Relaxed crystal structures

Y5Zr3N8 (R-3m), relaxed in LDA:
{"group": "R-3m", "cell": {"a": 6.62, "c": 16.316}, "sites": [["Y", "3a", 0, 0, 0], ["Y", "3b", 0, 0, 0.5], ["Y", "9d", 0.5, 0, 0.5], ["Zr", "9e", 0.5, 0, 0], ["N", "6c", 0, 0, 0.2561], ["N", "18h", 0.1619, 0.8381, 0.5882]]}
